Relaxed crystal structures

ScV2O6 (Pc), relaxed in r2SCAN+U:
{"group": "Pc", "cell": {"a": 4.663, "b": 4.682, "c": 9.973, "beta": 117.45}, "sites": [["Sc", "2a", 0, 0.2391, 0], ["V", "2a", 0.3342, 0.2167, 0.3356], ["V", "2a", 0.6563, 0.2979, 0.6724], ["O", "2a", 0.0076, 0.057, 0.1923], ["O", "2a", 0.0163, 0.4464, 0.8189], ["O", "2a", 0.3385, 0.0613, 0.5117], ["O", "2a", 0.3917, 0.4512, 0.1796], ["O", "2a", 0.6272, 0.0577, 0.8194], ["O", "2a", 0.6951, 0.4305, 0.5091]]}

V2SiO4 (C2/m), relaxed in r2SCAN+U:
{"group": "C2/m", "cell": {"a": 9.751, "b": 2.805, "c": 5.35, "beta": 109.81}, "sites": [["Si", "2a", 0, 0, 0], ["V", "4i", 0.2205, 0, 0.7264], ["O", "4i", 0.1319, 0, 0.3083], ["O", "4i", 0.3998, 0, 0.0961]]}
